Relaxed structures from a DFT study of these cases:
- dicarbonyl(methylcyclopentadienyl)(nitrosyl)molybdenum adsorbed on a full inhibitor layer of aniline (bound by aniline + OH* → C6H6N* + H2O; 4.5 per nm²) on amorphous Al2O3 with 7.2 OH per nm²
- the reaction [C6H6N]* + Mo(MeCp)(CO)2(NO) → [C6H6N]Mo(MeCp)(CO)(NO)* + CO (Mo(MeCp)(CO)2(NO) = dicarbonyl(methylcyclopentadienyl)(nitrosyl)molybdenum) at a full inhibitor layer of aniline (bound by aniline + OH* → C6H6N* + H2O; 4.5 per nm²) on amorphous Al2O3 with 7.2 OH per nm²
- the reaction Mo(MeCp)(CO)2(NO) → Mo(MeCp)(CO)(NO)* + CO (Mo(MeCp)(CO)2(NO) = dicarbonyl(methylcyclopentadienyl)(nitrosyl)molybdenum) at a full inhibitor layer of aniline (bound by aniline + OH* → C6H6N* + H2O; 4.5 per nm²) on amorphous Al2O3 with 7.2 OH per nm²
- the reaction O-H* + Mo(MeCp)(CO)2(NO) → O-Mo(CO)2(NO)* + MeCpH (Mo(MeCp)(CO)2(NO) = dicarbonyl(methylcyclopentadienyl)(nitrosyl)molybdenum) at a full inhibitor layer of aniline (bound by aniline + OH* → C6H6N* + H2O; 4.5 per nm²) on amorphous Al2O3 with 7.2 OH per nm²
- dicarbonyl(methylcyclopentadienyl)(nitrosyl)molybdenum adsorbed on a full inhibitor layer of aniline (bound by aniline + OH* → C6H6N* + H2O; 4.5 per nm²), less one molecule per cell, on amorphous Al2O3 with 7.2 OH per nm²
- the reaction [C6H6N]* + Mo(MeCp)(CO)2(NO) → [C6H6N]Mo(MeCp)(CO)(NO)* + CO (Mo(MeCp)(CO)2(NO) = dicarbonyl(methylcyclopentadienyl)(nitrosyl)molybdenum) at a full inhibitor layer of aniline (bound by aniline + OH* → C6H6N* + H2O; 4.5 per nm²), less one molecule per cell, on amorphous Al2O3 with 7.2 OH per nm²
- the reaction Mo(MeCp)(CO)2(NO) → Mo(MeCp)(CO)(NO)* + CO (Mo(MeCp)(CO)2(NO) = dicarbonyl(methylcyclopentadienyl)(nitrosyl)molybdenum) at a full inhibitor layer of aniline (bound by aniline + OH* → C6H6N* + H2O; 4.5 per nm²), less one molecule per cell, on amorphous Al2O3 with 7.2 OH per nm²
- the reaction O-H* + Mo(MeCp)(CO)2(NO) → O-Mo(CO)2(NO)* + MeCpH (Mo(MeCp)(CO)2(NO) = dicarbonyl(methylcyclopentadienyl)(nitrosyl)molybdenum) at a full inhibitor layer of aniline (bound by aniline + OH* → C6H6N* + H2O; 4.5 per nm²), less one molecule per cell, on amorphous Al2O3 with 7.2 OH per nm²

They can include metastable forms and reference structures, such as a clean host or a free molecule. Learned potentials proposed many of the starting structures, and made any amorphous part.

A slab (Al36C38H46MoN6O59), relaxed in r2SCAN+rVV10 with the first 52 atoms held:
186
Lattice="10.3634 0 0 -0.0736 10.699 0 0 0 32.5" pbc="T T F"
H 0.559 4.656 6
H 9.607 0.713 6.199
H 5.632 10.403 6.731
O 0.467 5.129 6.829
O 9.748 10.666 6.761
H 9.216 6.821 7.071
O 5.081 10.394 7.52
H 5.85 3.325 7.611
H 1.074 0.032 7.696
O 8.667 6.339 7.703
O 9.895 2.857 7.856
O 7.309 9.059 7.923
O 7.394 1.112 8.008
O 5.21 2.731 8.013
O 2.407 3.369 8.13
Al 9.449 4.684 8.081
Al 1.776 5.05 8.104
O 2.843 6.349 8.106
Al 8.641 10.293 8.097
O 1.708 0.529 8.281
Al 1.059 2.227 8.485
Al 5.694 1.061 8.626
O 7.882 4.029 8.639
O 9.609 8.793 8.656
Al 8.473 2.212 8.85
Al 5.698 9.097 8.78
Al 8.071 7.672 8.858
O 3.776 9.044 9.201
Al 3.864 3.176 9.336
O 0.419 4.942 9.326
O 9.387 0.712 9.424
Al 3.141 7.388 9.432
O 4.031 1.361 9.509
O 6.329 7.542 9.528
Al 2.936 10.63 9.5
O 5.972 10.427 9.972
Al 6.879 4.149 10.114
O 0.801 2.328 10.245
O 5.134 4.168 10.174
Al 10.305 8.272 10.16
O 1.593 7.613 10.329
O 9.011 7.104 10.36
O 7.605 2.534 10.503
O 2.728 4.054 10.619
Al 0.226 0.58 10.739
O 4.096 6.629 10.674
Al 0.954 4.024 10.781
O 1.936 10.629 10.955
O 7.274 5.504 11.122
Al 5.875 6.843 11.183
O 9.971 9.604 11.252
Al 4.009 4.947 11.604
Al 5.865 10.109 11.639
Al 8.894 5.932 11.711
O 10.07 4.553 11.954
Al 7.996 1.805 12.09
Al 1.993 7.286 12.082
O 9.719 1.312 12.206
O 6.369 8.46 12.219
O 4.379 10.562 12.504
O 6.87 0.528 12.595
O 2.492 5.664 12.564
O 5.244 5.957 12.613
O 0.287 7.43 12.666
Al 2.541 10.399 12.682
O 4.471 3.585 12.787
Al 10.097 9.127 12.904
O 7.57 3.111 13.148
O 2.742 8.548 13.067
O 2.314 1.421 13.327
O 8.635 5.927 13.516
O 0.871 10.243 13.533
Al 0.355 1.225 13.726
Al 3.513 2.539 13.813
Al 5.99 3.375 13.755
Al 9.736 4.35 13.824
Al 7.096 8.558 13.909
Al 5.415 0.238 14.024
O 8.843 8.578 13.978
Al 2.282 5.409 14.295
Al 5.163 6.179 14.31
O 0.263 2.893 14.357
O 5.09 1.918 14.494
O 0.583 5.52 14.537
Al 9.969 7.038 14.475
H 1.655 3.365 14.849
O 2.614 3.737 14.794
O 6.511 7.172 14.793
O 6.029 4.73 14.912
O 3.52 6.579 14.864
Al 2.886 8.336 14.949
O 4.025 9.884 14.909
O 6.684 10.045 14.858
O 9.39 0.894 14.971
Al 7.652 5.603 15.094
O 1.034 8.044 15.172
O 8.657 4.128 15.303
Al 8.104 0.063 15.839
Al 9.318 2.552 15.815
H 4.147 9.864 15.879
H 1.958 1.466 15.975
H 6.783 2.155 16.124
N 8.871 6.718 16.085
H 0.955 8.097 16.136
H 8.473 7.632 16.325
N 7.567 1.739 16.623
N 2.996 8.591 16.854
H 4.055 0.676 16.974
H 1.053 6.233 17.002
H 4.656 6.477 17.023
N 8.752 9.604 17.043
C 2.072 1.476 17.055
H 9.766 9.655 17.067
H 2.517 9.438 17.157
N 10.325 2.662 17.331
C 9.291 6.141 17.344
C 3.245 0.994 17.62
H 5.471 3.027 17.673
C 0.262 5.983 17.697
H 6.183 9.327 17.667
C 1.066 2.054 17.857
C 4.16 6.737 17.949
C 7.295 1.943 18.019
H 7.254 5.893 17.987
C 3.285 7.835 17.98
H 9.828 3.156 18.067
C 8.301 5.749 18.247
C 8.249 9.193 18.275
C 6.161 2.645 18.421
C 6.868 9.109 18.485
H 9.051 0.911 18.707
C 0.602 5.472 18.945
C 3.435 0.967 18.994
C 8.162 1.45 18.998
H 5.145 5.188 19.03
C 4.441 6.009 19.094
H 1.648 5.348 19.198
C 2.723 8.164 19.23
H 10.179 8.893 19.176
C 1.275 2.018 19.255
C 9.105 8.867 19.336
H 2.061 9.024 19.289
H 4.359 0.589 19.411
C 8.637 5.241 19.492
C 6.363 8.749 19.726
C 2.429 1.486 19.802
C 5.882 2.818 19.774
C 9.977 5.111 19.849
H 0.513 2.442 19.902
H 5.29 8.694 19.863
H 4.971 3.325 20.07
H 7.855 4.948 20.182
C 7.882 1.634 20.342
C 3.86 6.331 20.316
C 2.999 7.423 20.369
C 8.595 8.486 20.565
C 6.738 2.315 20.743
H 10.241 4.717 20.822
C 7.219 8.435 20.776
H 2.547 1.497 20.879
H 8.566 1.228 21.08
H 4.08 5.749 21.204
H 2.521 7.695 21.304
H 9.28 8.207 21.358
H 1.274 10.1 21.404
H 4.012 10.526 21.574
H 6.82 8.13 21.735
H 6.515 2.453 21.794
H 4.352 9.013 22.394
C 1.401 10.031 22.475
C 4.009 10.039 22.549
O 9.809 3.175 22.755
O 3.904 3.069 22.927
N 0.273 2.463 23.185
H 9.661 9.906 23.217
C 2.648 10.032 23.163
H 4.736 10.541 23.189
C 3.007 2.443 23.289
C 0.355 9.928 23.437
Mo 1.496 1.293 23.839
C 2.362 9.939 24.554
C 0.944 9.869 24.724
H 3.099 9.895 25.342
C 1.49 2.181 25.605
H 0.421 9.768 25.662
O 1.469 2.658 26.651

A slab (Al36C38H46MoN6O59), relaxed in r2SCAN+rVV10 with the first 52 atoms held:
186
Lattice="10.3634 0 0 -0.0736 10.699 0 0 0 32.5" pbc="T T F"
H 0.559 4.656 6
H 9.607 0.713 6.199
H 5.632 10.403 6.731
O 0.467 5.129 6.829
O 9.748 10.666 6.761
H 9.216 6.821 7.071
O 5.081 10.394 7.52
H 5.85 3.325 7.611
H 1.074 0.032 7.696
O 8.667 6.339 7.703
O 9.895 2.857 7.856
O 7.309 9.059 7.923
O 7.394 1.112 8.008
O 5.21 2.731 8.013
O 2.407 3.369 8.13
Al 9.449 4.684 8.081
Al 1.776 5.05 8.104
O 2.843 6.349 8.106
Al 8.641 10.293 8.097
O 1.708 0.529 8.281
Al 1.059 2.227 8.485
Al 5.694 1.061 8.626
O 7.882 4.029 8.639
O 9.609 8.793 8.656
Al 8.473 2.212 8.85
Al 5.698 9.097 8.78
Al 8.071 7.672 8.858
O 3.776 9.044 9.201
Al 3.864 3.176 9.336
O 0.419 4.942 9.326
O 9.387 0.712 9.424
Al 3.141 7.388 9.432
O 4.031 1.361 9.509
O 6.329 7.542 9.528
Al 2.936 10.63 9.5
O 5.972 10.427 9.972
Al 6.879 4.149 10.114
O 0.801 2.328 10.245
O 5.134 4.168 10.174
Al 10.305 8.272 10.16
O 1.593 7.613 10.329
O 9.011 7.104 10.36
O 7.605 2.534 10.503
O 2.728 4.054 10.619
Al 0.226 0.58 10.739
O 4.096 6.629 10.674
Al 0.954 4.024 10.781
O 1.936 10.629 10.955
O 7.274 5.504 11.122
Al 5.875 6.843 11.183
O 9.971 9.604 11.252
Al 4.009 4.947 11.604
Al 5.866 10.111 11.639
Al 8.895 5.931 11.711
O 10.071 4.55 11.956
Al 7.997 1.805 12.09
Al 1.994 7.285 12.082
O 9.721 1.315 12.207
O 6.366 8.459 12.216
O 4.379 10.558 12.507
O 6.872 0.529 12.594
O 2.492 5.663 12.565
O 5.244 5.956 12.613
O 0.285 7.428 12.663
Al 2.54 10.399 12.684
O 4.469 3.584 12.784
Al 10.097 9.125 12.903
O 7.57 3.112 13.147
O 2.743 8.548 13.069
O 2.312 1.422 13.327
O 8.634 5.924 13.515
O 0.871 10.243 13.532
Al 0.357 1.225 13.728
Al 5.988 3.376 13.75
Al 3.511 2.54 13.811
Al 9.736 4.347 13.826
Al 7.093 8.553 13.903
Al 5.405 0.236 14.029
O 8.839 8.576 13.973
Al 2.282 5.409 14.296
Al 5.16 6.178 14.31
O 0.266 2.891 14.369
O 5.087 1.92 14.492
O 0.582 5.519 14.536
Al 9.966 7.036 14.471
H 1.649 3.363 14.843
O 2.612 3.735 14.795
O 6.511 7.169 14.792
O 6.026 4.727 14.91
O 3.518 6.581 14.865
O 3.996 9.91 14.919
O 6.673 10.036 14.852
O 9.389 0.893 14.968
Al 2.878 8.339 14.951
Al 7.65 5.6 15.092
O 1.024 8.048 15.161
O 8.656 4.125 15.304
Al 8.099 0.055 15.824
Al 9.312 2.547 15.819
H 4.102 9.913 15.891
H 2 1.519 16.09
H 6.773 2.147 16.054
N 8.871 6.711 16.083
H 0.941 8.118 16.124
H 8.478 7.627 16.327
N 7.54 1.736 16.583
N 2.968 8.588 16.853
H 1.065 6.28 16.986
H 4.601 6.444 17.026
N 8.763 9.599 17.021
H 9.774 9.68 17.051
H 4.026 0.658 17.19
C 2.043 1.472 17.174
H 2.486 9.434 17.156
C 9.307 6.135 17.336
N 10.277 2.646 17.364
H 5.424 3.061 17.559
H 6.202 9.24 17.63
C 0.283 6.009 17.683
C 3.177 0.961 17.795
C 0.988 2.016 17.935
C 7.211 1.932 17.964
H 7.279 5.827 17.985
C 4.135 6.737 17.958
C 3.274 7.845 17.986
H 9.752 3.134 18.084
C 8.331 5.716 18.241
C 6.07 2.645 18.329
C 8.267 9.172 18.253
C 6.888 9.049 18.454
H 8.918 0.861 18.706
C 0.643 5.517 18.932
C 8.023 1.403 18.969
H 5.129 5.205 19.053
C 4.436 6.034 19.115
C 3.277 0.877 19.177
H 1.691 5.428 19.188
C 2.742 8.207 19.239
H 10.2 8.958 19.173
C 1.105 1.918 19.34
C 9.126 8.887 19.322
H 2.091 9.073 19.298
C 8.685 5.219 19.486
H 4.165 0.469 19.641
C 5.726 2.787 19.67
C 6.386 8.701 19.699
C 10.029 5.138 19.84
H 5.315 8.633 19.837
C 2.216 1.352 19.941
H 0.299 2.313 19.948
H 4.81 3.298 19.936
H 7.906 4.902 20.171
C 7.666 1.534 20.301
C 3.897 6.399 20.344
C 3.051 7.503 20.392
C 8.62 8.518 20.558
C 6.518 2.228 20.665
H 10.326 4.775 20.817
C 7.244 8.434 20.76
H 2.265 1.298 21.023
H 8.283 1.056 21.055
H 4.143 5.843 21.24
H 2.619 7.82 21.333
H 9.308 8.295 21.366
H 6.227 2.314 21.705
H 6.843 8.156 21.727
H 9.301 3.056 21.751
O 3.529 3.495 22.238
H 8.403 5.631 22.44
C 9.485 3.049 22.814
N 2.553 3.74 22.84
O 0.843 7.075 23.039
H 0.306 1.178 23.118
H 7.086 4.866 23.326
C 0.973 5.965 23.319
C 8.129 5.186 23.398
C 10.195 2.052 23.541
C 8.996 4.017 23.734
Mo 1.046 4.052 23.806
H 8.19 5.959 24.164
C 10.161 2.402 24.914
C 9.421 3.621 25.03
C 2.124 4.513 25.394
H 0.227 1.84 25.728
H 9.199 4.144 25.948
O 2.736 4.745 26.341

A slab (Al36C38H46MoN6O59), relaxed in r2SCAN+rVV10 with the first 52 atoms held:
186
Lattice="10.3634 0 0 -0.0736 10.699 0 0 0 32.5" pbc="T T F"
H 0.559 4.656 6
H 9.607 0.713 6.199
H 5.632 10.403 6.731
O 0.467 5.129 6.829
O 9.748 10.666 6.761
H 9.216 6.821 7.071
O 5.081 10.394 7.52
H 5.85 3.325 7.611
H 1.074 0.032 7.696
O 8.667 6.339 7.703
O 9.895 2.857 7.856
O 7.309 9.059 7.923
O 7.394 1.112 8.008
O 5.21 2.731 8.013
O 2.407 3.369 8.13
Al 9.449 4.684 8.081
Al 1.776 5.05 8.104
O 2.843 6.349 8.106
Al 8.641 10.293 8.097
O 1.708 0.529 8.281
Al 1.059 2.227 8.485
Al 5.694 1.061 8.626
O 7.882 4.029 8.639
O 9.609 8.793 8.656
Al 8.473 2.212 8.85
Al 5.698 9.097 8.78
Al 8.071 7.672 8.858
O 3.776 9.044 9.201
Al 3.864 3.176 9.336
O 0.419 4.942 9.326
O 9.387 0.712 9.424
Al 3.141 7.388 9.432
O 4.031 1.361 9.509
O 6.329 7.542 9.528
Al 2.936 10.63 9.5
O 5.972 10.427 9.972
Al 6.879 4.149 10.114
O 0.801 2.328 10.245
O 5.134 4.168 10.174
Al 10.305 8.272 10.16
O 1.593 7.613 10.329
O 9.011 7.104 10.36
O 7.605 2.534 10.503
O 2.728 4.054 10.619
Al 0.226 0.58 10.739
O 4.096 6.629 10.674
Al 0.954 4.024 10.781
O 1.936 10.629 10.955
O 7.274 5.504 11.122
Al 5.875 6.843 11.183
O 9.971 9.604 11.252
Al 4.009 4.947 11.604
Al 5.866 10.109 11.638
Al 8.894 5.932 11.711
O 10.07 4.553 11.954
Al 7.996 1.805 12.09
Al 1.994 7.286 12.082
O 9.719 1.312 12.206
O 6.369 8.461 12.22
O 4.38 10.562 12.505
O 6.871 0.527 12.595
O 2.492 5.663 12.564
O 5.244 5.957 12.613
O 0.288 7.431 12.667
Al 2.542 10.399 12.681
O 4.471 3.585 12.788
Al 10.097 9.127 12.903
O 7.57 3.111 13.147
O 2.743 8.548 13.067
O 2.315 1.421 13.327
O 8.636 5.927 13.516
O 0.872 10.243 13.532
Al 0.356 1.225 13.724
Al 3.515 2.539 13.814
Al 5.99 3.375 13.756
Al 9.737 4.35 13.823
Al 7.098 8.558 13.909
Al 5.417 0.238 14.024
O 8.845 8.578 13.978
Al 2.283 5.41 14.294
Al 5.164 6.179 14.31
O 0.263 2.892 14.355
O 5.092 1.917 14.494
O 0.584 5.52 14.537
Al 9.971 7.038 14.475
O 2.618 3.737 14.797
O 6.512 7.172 14.793
H 1.662 3.366 14.857
O 6.03 4.73 14.912
O 3.521 6.579 14.864
Al 2.887 8.335 14.949
O 4.028 9.881 14.91
O 6.686 10.046 14.859
O 9.392 0.894 14.971
Al 7.653 5.603 15.095
O 1.036 8.044 15.172
O 8.658 4.127 15.304
Al 8.107 0.063 15.84
Al 9.323 2.553 15.813
H 4.154 9.859 15.879
H 1.958 1.45 15.972
H 6.787 2.157 16.135
N 8.874 6.717 16.085
H 0.958 8.095 16.136
H 8.476 7.631 16.325
N 7.574 1.738 16.629
N 2.998 8.59 16.855
H 4.061 0.671 16.968
H 1.058 6.239 16.999
H 4.632 6.454 17.025
N 8.758 9.602 17.039
C 2.079 1.476 17.05
H 9.772 9.65 17.059
H 2.523 9.44 17.156
N 10.335 2.669 17.325
C 9.297 6.141 17.344
C 3.256 1 17.614
H 5.488 3.031 17.699
C 0.269 5.989 17.695
H 6.191 9.326 17.67
C 1.079 2.066 17.852
C 7.313 1.941 18.027
H 7.262 5.886 17.991
C 4.149 6.729 17.953
C 3.287 7.837 17.984
H 9.842 3.169 18.059
C 8.31 5.748 18.249
C 8.259 9.19 18.273
C 6.185 2.646 18.441
C 6.878 9.106 18.487
H 9.073 0.905 18.698
C 0.613 5.485 18.945
C 3.455 0.993 18.987
C 8.187 1.444 18.998
H 5.124 5.177 19.037
C 4.431 6.006 19.102
C 1.297 2.048 19.249
H 1.659 5.366 19.197
C 2.736 8.18 19.235
H 10.191 8.887 19.168
C 9.117 8.862 19.331
H 2.085 9.048 19.293
H 4.381 0.618 19.403
C 8.65 5.246 19.496
C 6.376 8.746 19.728
C 2.455 1.523 19.794
C 5.919 2.819 19.796
H 0.54 2.479 19.895
C 9.99 5.124 19.852
H 5.303 8.692 19.868
H 5.012 3.328 20.101
H 7.87 4.952 20.187
C 7.921 1.628 20.345
C 3.863 6.342 20.326
C 3.012 7.444 20.377
C 8.61 8.481 20.561
C 6.782 2.311 20.757
H 10.257 4.736 20.827
C 7.235 8.431 20.775
H 2.58 1.551 20.871
H 8.61 1.219 21.076
H 4.082 5.765 21.216
H 2.544 7.727 21.314
H 9.297 8.2 21.352
H 1.297 10.147 21.377
H 4.035 10.614 21.563
H 6.837 8.124 21.736
H 6.569 2.45 21.81
H 4.381 9.086 22.352
C 1.424 10.071 22.448
C 4.032 10.107 22.527
O 9.789 3.192 22.753
O 3.892 3.123 22.94
C 2.669 10.08 23.138
N 0.258 2.483 23.178
H 9.684 9.911 23.186
H 4.754 10.599 23.18
C 2.997 2.489 23.292
C 0.378 9.945 23.408
Mo 1.493 1.321 23.825
C 2.383 9.971 24.527
C 0.966 9.883 24.694
H 3.119 9.932 25.316
C 1.47 2.189 25.602
H 0.443 9.768 25.631
O 1.439 2.654 26.653

A slab (Al36C32H41MoN5O60), relaxed in r2SCAN+rVV10 with the first 52 atoms held:
175
Lattice="10.3634 0 0 -0.0736 10.699 0 0 0 32.5" pbc="T T F"
H 0.559 4.656 6
H 9.607 0.713 6.199
H 5.632 10.403 6.731
O 0.467 5.129 6.829
O 9.748 10.666 6.761
H 9.216 6.821 7.071
O 5.081 10.394 7.52
H 5.85 3.325 7.611
H 1.074 0.032 7.696
O 8.667 6.339 7.703
O 9.895 2.857 7.856
O 7.309 9.059 7.923
O 7.394 1.112 8.008
O 5.21 2.731 8.013
O 2.407 3.369 8.13
Al 9.449 4.684 8.081
Al 1.776 5.05 8.104
O 2.843 6.349 8.106
Al 8.641 10.293 8.097
O 1.708 0.529 8.281
Al 1.059 2.227 8.485
Al 5.694 1.061 8.626
O 7.882 4.029 8.639
O 9.609 8.793 8.656
Al 8.473 2.212 8.85
Al 5.698 9.097 8.78
Al 8.071 7.672 8.858
O 3.776 9.044 9.201
Al 3.864 3.176 9.336
O 0.419 4.942 9.326
O 9.387 0.712 9.424
Al 3.141 7.388 9.432
O 4.031 1.361 9.509
O 6.329 7.542 9.528
Al 2.936 10.63 9.5
O 5.972 10.427 9.972
Al 6.879 4.149 10.114
O 0.801 2.328 10.245
O 5.134 4.168 10.174
Al 10.305 8.272 10.16
O 1.593 7.613 10.329
O 9.011 7.104 10.36
O 7.605 2.534 10.503
O 2.728 4.054 10.619
Al 0.226 0.58 10.739
O 4.096 6.629 10.674
Al 0.954 4.024 10.781
O 1.936 10.629 10.955
O 7.274 5.504 11.122
Al 5.875 6.843 11.183
O 9.971 9.604 11.252
Al 4.009 4.947 11.604
Al 5.862 10.109 11.638
Al 8.898 5.921 11.708
O 10.065 4.535 11.955
Al 8.001 1.805 12.09
Al 1.999 7.285 12.079
O 9.722 1.305 12.219
O 6.359 8.457 12.216
O 4.373 10.561 12.504
O 6.86 0.541 12.585
O 2.489 5.661 12.562
O 5.246 5.957 12.614
O 0.286 7.421 12.651
Al 2.537 10.404 12.681
O 4.478 3.585 12.783
Al 10.104 9.125 12.898
O 2.732 8.555 13.07
O 7.598 3.11 13.166
O 2.311 1.422 13.341
O 8.625 5.905 13.51
O 0.876 10.235 13.541
Al 6.002 3.387 13.747
Al 0.344 1.207 13.754
Al 3.517 2.542 13.81
Al 9.705 4.322 13.838
Al 7.096 8.541 13.9
O 8.838 8.578 13.939
Al 5.415 0.238 14.015
Al 2.264 5.42 14.296
Al 5.164 6.184 14.314
O 0.226 2.867 14.404
Al 9.956 7.019 14.43
O 5.097 1.921 14.484
O 0.562 5.496 14.524
O 2.616 3.743 14.793
O 3.519 6.587 14.843
O 6.518 7.166 14.812
O 6.677 10.029 14.83
H 1.672 3.368 14.882
O 6.039 4.736 14.907
O 4.04 9.879 14.925
O 9.398 0.841 15.013
Al 2.86 8.345 14.952
Al 7.666 5.626 15.121
O 1.003 7.991 15.165
O 8.647 4.139 15.353
Al 8.09 0.003 15.843
Al 9.284 2.528 15.836
H 6.781 2.074 15.906
O 8.894 6.73 15.927
H 4.247 9.851 15.875
H 1.883 1.493 16.032
H 0.908 8.028 16.128
H 8.635 7.575 16.351
N 7.497 1.703 16.528
N 2.971 8.578 16.832
H 4.052 0.854 16.98
H 3.261 5.895 16.987
N 8.588 9.427 17.033
C 2.024 1.528 17.108
H 5.818 3.671 17.138
H 5.971 8.873 17.124
H 2.787 9.534 17.13
H 9.567 9.544 17.283
N 10.189 2.539 17.428
C 3.242 1.131 17.647
C 7.08 2.082 17.844
C 2.763 6.344 17.834
C 0.993 2.031 17.929
C 2.57 7.738 17.869
C 6.201 3.154 18.013
C 6.5 8.673 18.051
C 7.879 8.907 18.132
H 9.645 2.959 18.175
H 2.541 4.466 18.83
H 8.258 0.596 18.861
C 2.383 5.539 18.898
C 3.465 1.124 19.018
C 7.566 1.42 18.973
C 1.984 8.277 19.032
H 4.739 7.993 19.056
C 5.805 8.164 19.141
H 1.848 9.355 19.097
C 1.237 2.015 19.321
C 5.801 3.548 19.283
C 8.537 8.599 19.328
H 4.417 0.805 19.421
H 5.118 4.383 19.392
H 9.61 8.755 19.397
O 9.032 4.805 19.631
C 2.435 1.559 19.847
H 0.461 2.4 19.976
C 1.823 6.089 20.045
C 1.63 7.467 20.1
C 7.144 1.806 20.239
C 6.464 7.872 20.33
C 6.263 2.869 20.403
C 7.835 8.088 20.41
N 9.121 4.696 20.789
H 2.579 1.553 20.923
H 1.531 5.458 20.876
H 1.2 7.919 20.986
H 7.501 1.255 21.101
H 5.917 7.473 21.175
H 8.369 7.861 21.326
H 5.934 3.162 21.392
H 9.882 1.518 21.852
H 1.667 3.032 22.461
Mo 9.276 4.43 22.583
C 9.977 2.17 22.707
C 7.425 5.04 22.864
C 9.898 6.268 22.917
C 0.75 2.969 23.027
O 6.334 5.362 23.048
O 10.303 7.318 23.171
C 8.998 2.378 23.708
H 8.031 1.903 23.763
C 0.481 3.665 24.238
H 2.125 5.044 24.297
C 9.535 3.305 24.654
C 1.433 4.546 24.976
H 9.042 3.659 25.547
H 0.907 5.309 25.55
H 2.022 3.95 25.677

A slab (Al36C32H41MoN5O60), relaxed in r2SCAN+rVV10 with the first 52 atoms held:
175
Lattice="10.3634 0 0 -0.0736 10.699 0 0 0 32.5" pbc="T T F"
H 0.559 4.656 6
H 9.607 0.713 6.199
H 5.632 10.403 6.731
O 0.467 5.129 6.829
O 9.748 10.666 6.761
H 9.216 6.821 7.071
O 5.081 10.394 7.52
H 5.85 3.325 7.611
H 1.074 0.032 7.696
O 8.667 6.339 7.703
O 9.895 2.857 7.856
O 7.309 9.059 7.923
O 7.394 1.112 8.008
O 5.21 2.731 8.013
O 2.407 3.369 8.13
Al 9.449 4.684 8.081
Al 1.776 5.05 8.104
O 2.843 6.349 8.106
Al 8.641 10.293 8.097
O 1.708 0.529 8.281
Al 1.059 2.227 8.485
Al 5.694 1.061 8.626
O 7.882 4.029 8.639
O 9.609 8.793 8.656
Al 8.473 2.212 8.85
Al 5.698 9.097 8.78
Al 8.071 7.672 8.858
O 3.776 9.044 9.201
Al 3.864 3.176 9.336
O 0.419 4.942 9.326
O 9.387 0.712 9.424
Al 3.141 7.388 9.432
O 4.031 1.361 9.509
O 6.329 7.542 9.528
Al 2.936 10.63 9.5
O 5.972 10.427 9.972
Al 6.879 4.149 10.114
O 0.801 2.328 10.245
O 5.134 4.168 10.174
Al 10.305 8.272 10.16
O 1.593 7.613 10.329
O 9.011 7.104 10.36
O 7.605 2.534 10.503
O 2.728 4.054 10.619
Al 0.226 0.58 10.739
O 4.096 6.629 10.674
Al 0.954 4.024 10.781
O 1.936 10.629 10.955
O 7.274 5.504 11.122
Al 5.875 6.843 11.183
O 9.971 9.604 11.252
Al 4.009 4.947 11.604
Al 5.861 10.109 11.638
Al 8.898 5.922 11.708
O 10.065 4.535 11.955
Al 8.001 1.804 12.09
Al 1.999 7.285 12.08
O 9.722 1.305 12.219
O 6.359 8.457 12.216
O 4.373 10.561 12.505
O 6.86 0.54 12.586
O 2.49 5.662 12.563
O 5.246 5.958 12.614
O 0.286 7.421 12.651
Al 2.537 10.405 12.681
O 4.476 3.585 12.783
Al 10.104 9.124 12.898
O 2.732 8.555 13.071
O 7.596 3.109 13.165
O 2.311 1.422 13.341
O 8.626 5.905 13.51
O 0.876 10.236 13.541
Al 6.001 3.387 13.747
Al 0.343 1.207 13.753
Al 3.517 2.542 13.811
Al 9.706 4.323 13.837
Al 7.097 8.541 13.9
O 8.838 8.578 13.939
Al 5.416 0.237 14.015
Al 2.265 5.42 14.297
Al 5.164 6.184 14.314
O 0.226 2.867 14.403
Al 9.956 7.02 14.43
O 5.098 1.921 14.484
O 0.563 5.496 14.524
O 2.616 3.742 14.794
O 3.519 6.587 14.846
O 6.518 7.166 14.812
O 6.678 10.028 14.832
H 1.672 3.367 14.883
O 6.039 4.736 14.906
O 4.045 9.876 14.925
O 9.395 0.842 15.011
Al 2.858 8.346 14.953
Al 7.666 5.626 15.12
O 1.002 7.992 15.165
O 8.646 4.139 15.35
Al 8.09 0.004 15.845
Al 9.283 2.528 15.834
H 6.781 2.075 15.901
O 8.894 6.728 15.927
H 4.257 9.844 15.874
H 1.879 1.471 16.032
H 0.905 8.04 16.127
H 8.641 7.568 16.363
N 7.494 1.706 16.527
N 2.966 8.588 16.831
H 4.052 0.846 16.982
H 3.222 5.902 16.997
N 8.598 9.434 17.037
C 2.026 1.527 17.106
H 5.838 3.699 17.128
H 6.005 8.779 17.104
H 2.793 9.547 17.125
H 9.574 9.57 17.29
N 10.188 2.538 17.424
C 3.245 1.139 17.648
C 7.071 2.089 17.84
C 0.999 2.044 17.924
C 2.746 6.364 17.851
C 2.572 7.761 17.88
C 6.206 3.174 18.004
C 6.526 8.622 18.043
C 7.894 8.911 18.139
H 9.647 2.965 18.168
H 8.213 0.581 18.865
H 2.53 4.499 18.87
C 2.383 5.572 18.932
C 3.475 1.157 19.017
C 7.534 1.416 18.972
H 4.777 7.898 19.04
C 2.011 8.316 19.047
C 5.834 8.114 19.136
H 1.887 9.395 19.106
C 1.253 2.059 19.313
C 5.8 3.571 19.272
H 4.428 0.842 19.421
H 5.128 4.415 19.376
C 8.546 8.657 19.351
H 9.61 8.859 19.432
O 9.032 4.837 19.572
C 2.452 1.613 19.844
H 0.484 2.465 19.962
C 1.851 6.14 20.083
C 1.671 7.519 20.13
C 7.104 1.804 20.234
C 6.486 7.877 20.341
C 6.24 2.882 20.395
C 7.846 8.15 20.437
C 9.055 4.747 20.716
H 2.601 1.634 20.918
H 1.576 5.52 20.928
H 1.261 7.982 21.02
H 7.441 1.239 21.096
H 5.942 7.478 21.188
H 5.907 3.181 21.381
H 8.374 7.968 21.365
H 9.794 1.695 21.668
H 1.496 3.237 22.474
C 9.846 2.263 22.583
Mo 9.077 4.502 22.69
N 7.385 5.132 22.837
C 9.861 6.292 22.929
C 0.573 3.074 23.009
O 6.268 5.461 22.982
O -0.03 7.32 23.151
H 7.899 1.795 23.563
C 8.849 2.31 23.588
C 0.229 3.618 24.28
C 9.307 3.145 24.651
H 0.848 4.274 24.874
H 7.516 3.442 25.796
C 8.596 3.408 25.938
H 8.913 4.352 26.378
H 8.811 2.613 26.658
